Relaxed structures from a DFT study of the ligand transfer F* + AlCl(CH3)2 → Cl* + AlF(CH3)2, which hands Cl to a top Zr atom (originally bonded to 6 F; already with 1 Cl in place of as many F) on β-ZrF4(100)

They can include metastable forms and reference structures, such as a clean host or a free molecule. Learned potentials proposed many of the starting structures, and made any amorphous part.

A slab (AlC2Cl2F127H6Zr32), relaxed in r2SCAN+rVV10 with the first 54 atoms held:
170
Lattice="12.5928 0 0 3.1541 12.1914 0 0 0 30" pbc="T T F"
F 8.293 0.229 6.013
F 3.203 1.425 6
F 3.574 6.325 6.014
F 11.076 7.521 6
F 10.513 4.226 6.604
F 6.764 6.041 6.618
F 5.794 10.322 6.604
F 14.638 12.137 6.617
F 1.495 4.386 6.896
F 9.369 10.482 6.896
F 5.878 0.895 7.079
F 13.751 6.991 7.079
F 4.005 3.724 7.285
F 11.879 9.819 7.285
Zr 4.113 1.719 7.613
Zr 2.83 5.574 7.57
Zr 11.987 7.815 7.613
Zr 10.704 11.67 7.57
F 10.845 2.102 8.087
F 6.126 8.197 8.088
F 8.74 5.354 8.188
F 4.021 11.45 8.188
F 11.486 5.972 8.32
F 6.767 12.068 8.32
F 4.787 5.819 8.4
F 12.66 11.915 8.4
Zr 11.532 0.152 8.48
Zr 10.416 4.125 8.471
Zr 6.812 6.248 8.48
Zr 5.697 10.221 8.471
F 7.436 0.999 9.049
F 2.662 2.151 9
F 2.717 7.094 9.049
F 10.536 8.247 9.001
F 0.376 1.393 9.327
F 5.309 2.244 9.284
F 8.855 3.015 9.265
F 12.305 3.808 9.312
F 6.688 4.335 9.289
F 8.249 7.488 9.327
F 13.182 8.34 9.285
F 4.135 9.111 9.265
F 7.586 9.904 9.312
F 14.561 10.431 9.289
F 2.225 4.56 9.396
F 10.1 10.656 9.396
F 10.72 0.757 10.428
Zr 7.088 2.545 10.386
Zr 1.327 2.974 10.4
F 10.132 5.055 10.414
F 6.001 6.853 10.428
Zr 2.369 8.641 10.386
Zr 9.201 9.069 10.4
F 5.413 11.15 10.414
F 1.831 1.196 11.446
F 14.093 7.047 11.444
F 9.704 7.284 11.447
F 6.206 0.962 11.454
F 8.64 1.646 11.493
F 3.098 3.345 11.49
F 8.027 4.055 11.465
F 3.925 7.742 11.484
F 10.961 9.425 11.497
F 3.309 10.153 11.458
F 8.66 10.744 11.529
F 12.277 2.464 11.56
F 5.619 3.475 11.553
F 13.403 4.639 11.554
F 7.563 8.555 11.563
F 13.499 9.578 11.553
Zr 9.384 5.392 12.343
Zr 4.66 11.487 12.343
F 12.21 0.101 12.364
Zr 10.61 1.466 12.366
F 10.286 3.487 12.393
F 7.497 6.195 12.372
Zr 5.888 7.564 12.37
F 5.575 9.588 12.386
F 12.962 11.786 12.744
F 5.098 5.683 12.755
F 11.391 5.679 12.774
F 6.667 11.784 12.772
F 2.698 5.191 13.14
F 12.48 7.881 13.127
F 10.556 11.257 13.102
F 4.617 1.791 13.189
Zr 4.297 3.818 13.168
Zr 13.405 5.997 13.166
Zr 12.179 9.914 13.17
Zr 8.675 12.069 13.159
F 1.501 0.661 13.957
F 6.919 1.223 13.984
F 9.295 1.79 13.986
F 2.643 2.854 14.018
F 6.243 3.647 14.046
F 8.62 4.336 14.034
F 9.394 6.754 13.964
F 2.173 7.364 13.993
F 4.57 7.889 13.964
F 8.389 10.117 14.02
F 3.895 10.433 14.014
F 11.808 1.877 14.078
F 13.077 4.073 14.062
F 7.092 7.967 14.078
F 10.576 8.922 14.088
F 14.079 9.745 14.086
F 4.862 0.144 15.097
Zr 0.983 2.316 15.14
Zr 7.795 2.712 15.096
F 4.189 4.588 15.111
F 12.714 6.32 15.111
Zr 8.863 8.398 15.144
Zr 3.112 8.837 15.146
F 12.02 10.759 15.08
F 9.638 3.214 16.073
F 4.899 9.245 16.099
F 0.241 0.675 16.226
F 2.639 1.474 16.184
F 6.023 2.205 16.157
F 1.891 3.91 16.247
F 8.059 6.746 16.184
F 3.524 7.02 16.185
F 8.269 1.014 16.266
F 10.472 7.516 16.274
F 13.96 8.319 16.252
F 9.777 9.976 16.258
F 12.179 3.049 16.48
F 7.462 9.146 16.474
F 2.69 10.369 16.491
F 7.42 4.176 16.553
Zr 11.248 11.241 17.038
Zr 4.495 1.105 17.056
Zr 3.355 5.132 17.052
Zr 12.39 7.238 17.055
F 11.547 5.326 17.207
F 5.424 5.684 17.215
F 6.724 11.467 17.209
F 13.298 11.674 17.151
F 11.968 9.287 17.34
F 4.098 3.198 17.356
F 14.104 6.069 17.435
F 9.389 12.155 17.365
Zr 10.609 3.566 17.83
Zr 7.332 5.736 17.908
Zr 15.22 11.898 17.938
Zr 6.004 9.551 17.956
F 11.068 1.542 18.147
F 9.315 5.316 18.148
F 4.451 10.952 18.16
F 7.107 7.643 18.463
F 4.634 8.356 18.556
F 9.033 2.923 18.694
F 4.469 1.155 18.929
F 3.469 5.209 18.923
F 12.19 7.207 18.927
F 11.328 11.328 18.909
Cl 1.122 1.37 19.193
F 11.815 3.785 19.467
F 6.911 4.953 19.558
F 6.827 10.101 19.559
Cl 14.485 10.807 19.862
Al 12.736 2.799 20.734
H 1.549 4.916 20.933
H 10.584 1.424 21.011
H 2.559 3.508 21.2
C 1.568 3.926 21.396
C 11.337 1.853 21.677
H 11.73 1.03 22.281
H 10.81 2.525 22.362
H 1.486 4.072 22.476

A slab (AlC2Cl2F127H6Zr32), relaxed in r2SCAN+rVV10 with the first 54 atoms held:
170
Lattice="12.5928 0 0 3.1541 12.1914 0 0 0 30" pbc="T T F"
F 8.293 0.229 6.013
F 3.203 1.425 6
F 3.574 6.325 6.014
F 11.076 7.521 6
F 10.513 4.226 6.604
F 6.764 6.041 6.618
F 5.794 10.322 6.604
F 14.638 12.137 6.617
F 1.495 4.386 6.896
F 9.369 10.482 6.896
F 5.878 0.895 7.079
F 13.751 6.991 7.079
F 4.005 3.724 7.285
F 11.879 9.819 7.285
Zr 4.113 1.719 7.613
Zr 2.83 5.574 7.57
Zr 11.987 7.815 7.613
Zr 10.704 11.67 7.57
F 10.845 2.102 8.087
F 6.126 8.197 8.088
F 8.74 5.354 8.188
F 4.021 11.45 8.188
F 11.486 5.972 8.32
F 6.767 12.068 8.32
F 4.787 5.819 8.4
F 12.66 11.915 8.4
Zr 11.532 0.152 8.48
Zr 10.416 4.125 8.471
Zr 6.812 6.248 8.48
Zr 5.697 10.221 8.471
F 7.436 0.999 9.049
F 2.662 2.151 9
F 2.717 7.094 9.049
F 10.536 8.247 9.001
F 0.376 1.393 9.327
F 5.309 2.244 9.284
F 8.855 3.015 9.265
F 12.305 3.808 9.312
F 6.688 4.335 9.289
F 8.249 7.488 9.327
F 13.182 8.34 9.285
F 4.135 9.111 9.265
F 7.586 9.904 9.312
F 14.561 10.431 9.289
F 2.225 4.56 9.396
F 10.1 10.656 9.396
F 10.72 0.757 10.428
Zr 7.088 2.545 10.386
Zr 1.327 2.974 10.4
F 10.132 5.055 10.414
F 6.001 6.853 10.428
Zr 2.369 8.641 10.386
Zr 9.201 9.069 10.4
F 5.413 11.15 10.414
F 6.213 0.953 11.445
F 1.829 1.191 11.45
F 14.082 7.051 11.445
F 8.643 1.65 11.489
F 3.083 3.335 11.516
F 8.028 4.059 11.456
F 13.388 4.642 11.54
F 9.71 7.288 11.45
F 3.92 7.737 11.483
F 10.967 9.44 11.483
F 13.486 9.578 11.529
F 3.306 10.15 11.468
F 8.673 10.742 11.541
F 12.281 2.46 11.566
F 5.624 3.471 11.566
F 7.567 8.553 11.564
Zr 9.38 5.389 12.338
Zr 4.665 11.488 12.348
F 12.214 0.098 12.376
Zr 10.613 1.467 12.373
F 10.291 3.49 12.391
F 7.492 6.195 12.366
Zr 5.884 7.561 12.365
F 5.575 9.582 12.371
F 5.088 5.682 12.744
F 12.962 11.786 12.74
F 11.387 5.678 12.779
F 6.667 11.78 12.781
F 2.686 5.166 13.138
F 10.564 11.275 13.13
F 4.607 1.786 13.155
Zr 4.301 3.818 13.191
Zr 13.399 5.979 13.161
F 12.483 7.882 13.153
Zr 12.18 9.913 13.15
Zr 8.683 12.088 13.161
F 1.506 0.669 13.979
F 6.903 1.258 13.983
F 9.294 1.796 13.973
F 13.103 4.025 14.047
F 8.604 4.34 14.016
F 9.381 6.745 13.963
F 2.182 7.346 13.965
F 4.569 7.888 13.964
F 10.534 8.93 14.01
F 14.118 9.745 14.004
F 8.365 10.148 14.026
F 3.934 10.431 14.026
F 11.807 1.858 14.101
F 2.703 2.84 14.125
F 6.216 3.654 14.089
F 7.09 7.969 14.072
F 4.844 0.182 15.11
Zr 7.826 2.732 15.129
F 4.181 4.67 15.114
F 12.739 6.269 15.097
Zr 8.871 8.413 15.105
Zr 3.071 8.831 15.106
F 12.059 10.683 15.081
Zr 0.975 2.301 15.18
F 9.602 3.215 16.089
F 4.93 9.203 16.086
F 8.254 0.965 16.201
F 6.072 2.211 16.209
F 8.073 6.802 16.216
F 3.488 7.066 16.208
F 10.481 7.554 16.211
F 13.897 8.313 16.172
F 9.772 9.999 16.221
F 0.234 0.668 16.295
F 2.621 1.431 16.283
F 1.89 3.901 16.286
F 7.453 9.176 16.428
F 15.234 10.363 16.398
F 12.177 3.037 16.511
F 7.385 4.244 16.552
Zr 12.364 7.211 17.048
Zr 11.259 11.232 17.03
Zr 4.523 1.129 17.057
Zr 3.35 5.155 17.054
F 11.468 5.344 17.13
F 13.285 11.772 17.131
F 5.415 5.771 17.225
F 4.129 3.222 17.318
F 11.95 9.283 17.342
F 6.84 11.424 17.313
F 14.093 6.08 17.439
F 9.402 12.159 17.396
Zr 5.967 9.536 17.84
Zr 10.656 3.544 17.948
Zr 7.334 5.783 17.914
F 4.468 10.941 17.895
Zr 15.19 11.823 17.972
F 9.26 5.286 18.218
F 11.266 1.512 18.311
F 7.113 7.763 18.473
F 4.626 8.386 18.548
F 9.02 2.791 18.61
F 4.427 1.192 18.933
F 3.479 5.206 18.922
F 12.136 7.204 18.91
F 11.337 11.323 18.902
F 11.61 3.977 19.514
Cl 14.381 10.224 19.475
F 6.829 5.09 19.581
F 6.297 10.369 19.696
Cl 0.949 0.652 19.86
Al 5.435 11.3 21.056
H 3.954 9.194 21.162
H 4.381 0.564 21.278
C 3.596 0.209 21.947
C 4.296 9.959 21.861
H 3.405 10.391 22.324
H 3.131 1.094 22.392
H 4.852 9.449 22.654
H 7.227 11.848 22.761

A slab (AlC2Cl2F127H6Zr32), relaxed in r2SCAN+rVV10 with the first 54 atoms held:
170
Lattice="12.5928 0 0 3.1541 12.1914 0 0 0 30" pbc="T T F"
F 8.293 0.229 6.013
F 3.203 1.425 6
F 3.574 6.325 6.014
F 11.076 7.521 6
F 10.513 4.226 6.604
F 6.764 6.041 6.618
F 5.794 10.322 6.604
F 14.638 12.137 6.617
F 1.495 4.386 6.896
F 9.369 10.482 6.896
F 5.878 0.895 7.079
F 13.751 6.991 7.079
F 4.005 3.724 7.285
F 11.879 9.819 7.285
Zr 4.113 1.719 7.613
Zr 2.83 5.574 7.57
Zr 11.987 7.815 7.613
Zr 10.704 11.67 7.57
F 10.845 2.102 8.087
F 6.126 8.197 8.088
F 8.74 5.354 8.188
F 4.021 11.45 8.188
F 11.486 5.972 8.32
F 6.767 12.068 8.32
F 4.787 5.819 8.4
F 12.66 11.915 8.4
Zr 11.532 0.152 8.48
Zr 10.416 4.125 8.471
Zr 6.812 6.248 8.48
Zr 5.697 10.221 8.471
F 7.436 0.999 9.049
F 2.662 2.151 9
F 2.717 7.094 9.049
F 10.536 8.247 9.001
F 0.376 1.393 9.327
F 5.309 2.244 9.284
F 8.855 3.015 9.265
F 12.305 3.808 9.312
F 6.688 4.335 9.289
F 8.249 7.488 9.327
F 13.182 8.34 9.285
F 4.135 9.111 9.265
F 7.586 9.904 9.312
F 14.561 10.431 9.289
F 2.225 4.56 9.396
F 10.1 10.656 9.396
F 10.72 0.757 10.428
Zr 7.088 2.545 10.386
Zr 1.327 2.974 10.4
F 10.132 5.055 10.414
F 6.001 6.853 10.428
Zr 2.369 8.641 10.386
Zr 9.201 9.069 10.4
F 5.413 11.15 10.414
F 6.186 0.955 11.423
F 14.065 7.045 11.428
F 9.717 7.291 11.45
F 1.836 1.194 11.461
F 8.636 1.635 11.483
F 3.098 3.363 11.483
F 8.036 4.045 11.46
F 3.915 7.731 11.506
F 10.97 9.45 11.482
F 13.495 9.571 11.544
F 3.311 10.141 11.477
F 8.664 10.743 11.531
F 12.285 2.454 11.566
F 5.623 3.475 11.564
F 13.403 4.633 11.559
F 7.572 8.545 11.565
Zr 9.384 5.393 12.336
F 7.491 6.18 12.34
F 12.213 0.086 12.366
Zr 10.608 1.465 12.361
F 10.297 3.488 12.379
Zr 5.886 7.555 12.37
F 5.584 9.573 12.354
Zr 4.665 11.48 12.354
F 12.963 11.785 12.739
F 5.079 5.689 12.785
F 11.389 5.689 12.78
F 6.663 11.781 12.797
F 10.567 11.294 13.12
Zr 8.688 12.091 13.139
F 4.583 1.789 13.171
Zr 4.283 3.808 13.176
F 2.689 5.194 13.18
Zr 13.401 5.998 13.163
F 12.463 7.888 13.164
Zr 12.183 9.919 13.163
F 6.909 1.304 13.907
F 2.193 7.426 13.889
F 1.469 0.624 13.994
F 9.299 1.792 13.963
F 2.58 2.837 13.976
F 8.622 4.341 14.008
F 9.373 6.745 13.968
F 4.627 7.909 14.036
F 10.508 8.959 13.989
F 14.1 9.768 14.044
F 8.353 10.158 14.012
F 11.794 1.844 14.088
F 6.223 3.676 14.058
F 13.045 4.065 14.064
F 7.115 7.929 14.053
F 3.995 10.375 14.054
F 4.957 0.212 15.096
Zr 0.945 2.31 15.144
Zr 7.815 2.731 15.09
F 4.134 4.459 15.143
F 12.814 6.306 15.117
Zr 8.866 8.429 15.102
Zr 3.084 8.812 15.137
F 12.014 10.681 15.098
F 2.686 1.498 16.146
F 9.572 3.18 16.085
F 3.391 6.879 16.065
F 10.538 7.583 16.141
F 8.198 0.937 16.157
F 6.062 2.27 16.21
F 13.952 8.331 16.241
F 1.848 3.857 16.299
F 8.153 6.862 16.317
F 7.322 9.159 16.298
F 9.705 10 16.263
F 15.276 10.485 16.274
F 0.274 0.727 16.35
F 12.12 3.071 16.457
F 7.394 4.284 16.474
F 4.702 8.949 16.511
Zr 4.522 1.153 17.021
Zr 11.219 11.233 17.048
F 6.776 11.464 16.976
Zr 3.302 5.097 17.062
F 11.414 5.376 17.124
F 5.362 5.632 17.112
Zr 12.364 7.22 17.067
F 13.257 11.774 17.152
F 11.923 9.292 17.335
F 6.223 0.005 17.441
F 4.094 3.19 17.458
F 14.049 6.039 17.488
Zr 10.633 3.541 17.928
Zr 7.252 5.768 17.86
Zr 6.133 9.753 17.903
F 4.562 11.139 17.87
Zr 15.173 11.789 17.943
F 9.177 5.239 18.219
F 11.313 1.51 18.291
F 6.573 7.667 18.307
F 9.033 2.727 18.603
F 4.178 1.001 18.867
F 3.507 5.34 18.915
F 12.08 7.212 18.92
F 11.356 11.35 18.913
F 7.684 10.018 18.951
Cl 14.499 9.807 19.083
F 11.61 3.975 19.481
F 6.766 5.081 19.536
F 5.12 9.548 19.707
Cl 0.446 0.227 20.215
H 6.883 11.822 21.046
Al 4.66 10.533 21.196
H 3.106 8.574 21.747
C 6.334 11.275 21.817
C 3.348 9.534 22.21
H 6.994 10.483 22.186
H 15.001 10.078 22.327
H 6.171 11.967 22.648
H 3.729 9.325 23.215

A slab (Cl2F126Zr32), relaxed in r2SCAN+rVV10 with the first 54 atoms held:
160
Lattice="12.5928 0 0 3.1541 12.1914 0 0 0 30" pbc="T T F"
F 8.293 0.229 6.014
F 3.203 1.425 6
F 3.574 6.325 6.014
F 11.076 7.521 6
F 10.513 4.226 6.604
F 6.764 6.041 6.618
F 5.794 10.322 6.604
F 14.638 12.137 6.618
F 1.495 4.386 6.896
F 9.369 10.482 6.896
F 5.878 0.895 7.079
F 13.751 6.991 7.079
F 4.005 3.724 7.285
F 11.879 9.819 7.285
Zr 4.113 1.719 7.613
Zr 2.83 5.574 7.57
Zr 11.987 7.815 7.613
Zr 10.704 11.67 7.57
F 10.845 2.102 8.087
F 6.126 8.197 8.088
F 8.74 5.354 8.188
F 4.021 11.45 8.188
F 11.486 5.972 8.32
F 6.767 12.068 8.32
F 4.787 5.819 8.4
F 12.66 11.915 8.4
Zr 11.532 0.152 8.48
Zr 10.416 4.125 8.471
Zr 6.812 6.248 8.48
Zr 5.697 10.221 8.471
F 7.436 0.999 9.049
F 2.662 2.151 9
F 2.717 7.094 9.049
F 10.536 8.247 9.001
F 0.376 1.393 9.327
F 5.309 2.244 9.284
F 8.855 3.015 9.265
F 12.305 3.808 9.312
F 6.688 4.335 9.289
F 8.249 7.488 9.327
F 13.182 8.34 9.285
F 4.135 9.111 9.265
F 7.586 9.904 9.312
F 14.561 10.431 9.289
F 2.225 4.56 9.396
F 10.1 10.656 9.396
F 10.72 0.757 10.428
Zr 7.088 2.545 10.386
Zr 1.327 2.974 10.4
F 10.132 5.055 10.414
F 6.001 6.853 10.428
Zr 2.369 8.641 10.386
Zr 9.201 9.069 10.4
F 5.413 11.15 10.414
F 1.832 1.191 11.444
F 8.028 4.064 11.447
F 14.079 7.055 11.445
F 6.207 0.962 11.458
F 8.638 1.648 11.482
F 3.099 3.349 11.481
F 9.705 7.294 11.461
F 3.923 7.73 11.496
F 10.983 9.439 11.464
F 13.503 9.58 11.542
F 3.312 10.137 11.485
F 8.674 10.74 11.538
F 12.28 2.458 11.558
F 5.624 3.474 11.563
F 13.396 4.638 11.552
F 7.562 8.554 11.567
Zr 9.381 5.389 12.338
F 12.21 0.087 12.367
Zr 10.611 1.467 12.361
F 10.293 3.492 12.385
F 7.492 6.199 12.368
Zr 5.882 7.558 12.373
F 5.574 9.579 12.381
Zr 4.663 11.485 12.353
F 12.966 11.784 12.731
F 5.097 5.683 12.787
F 11.384 5.703 12.775
F 6.67 11.777 12.766
F 2.695 5.197 13.137
Zr 12.185 9.918 13.145
F 10.565 11.275 13.106
F 4.593 1.784 13.174
Zr 4.283 3.807 13.176
Zr 13.402 5.987 13.17
F 12.495 7.895 13.169
Zr 8.677 12.084 13.161
F 1.497 0.653 13.949
F 10.508 8.918 13.947
F 6.887 1.225 14.023
F 9.273 1.777 13.951
F 2.602 2.856 13.992
F 8.594 4.328 13.988
F 9.359 6.721 13.993
F 2.187 7.377 13.971
F 4.59 7.898 14.005
F 8.364 10.159 14.025
F 11.788 1.874 14.065
F 6.217 3.629 14.07
F 13.054 4.067 14.058
F 7.1 7.975 14.088
F 14.13 9.766 14.059
F 3.98 10.409 14.087
F 4.819 0.184 15.11
Zr 7.828 2.72 15.11
F 4.138 4.533 15.127
F 12.769 6.301 15.112
Zr 8.89 8.428 15.092
Zr 3.087 8.825 15.147
F 12.035 10.664 15.063
Zr 0.945 2.3 15.158
F 9.612 3.22 16.027
F 2.666 1.497 16.139
F 0.202 0.626 16.163
F 8.266 0.979 16.228
F 6.064 2.263 16.238
F 3.455 6.966 16.181
F 10.51 7.549 16.168
F 9.822 9.97 16.196
F 1.853 3.887 16.263
F 8.069 6.92 16.319
F 13.94 8.326 16.25
F 4.87 9.009 16.318
F 7.496 9.304 16.422
F 12.156 3.02 16.497
F 7.423 4.283 16.471
F 2.775 10.355 16.511
Zr 4.516 1.167 17.038
Zr 11.278 11.233 17.038
Zr 3.301 5.105 17.057
F 11.452 5.338 17.12
F 5.377 5.573 17.142
Zr 12.358 7.206 17.062
F 13.299 11.646 17.113
F 6.571 11.532 17.204
F 9.352 12.118 17.292
F 4.066 3.188 17.436
F 11.95 9.27 17.377
F 14.057 6.047 17.466
Zr 10.599 3.552 17.918
Zr 7.272 5.751 17.867
Zr 6.114 9.696 17.877
Zr 15.249 11.91 17.992
F 11.038 1.505 18.176
F 9.219 5.369 18.181
F 6.502 7.662 18.289
F 4.358 10.437 18.439
F 8.882 2.914 18.523
F 4.512 1.072 18.906
F 3.495 5.335 18.913
F 12.113 7.181 18.921
F 11.268 11.355 18.904
Cl 1.202 1.1 18.983
F 11.513 3.944 19.514
F 7.071 9.955 19.473
F 6.825 5.183 19.592
Cl 14.339 10.859 19.867
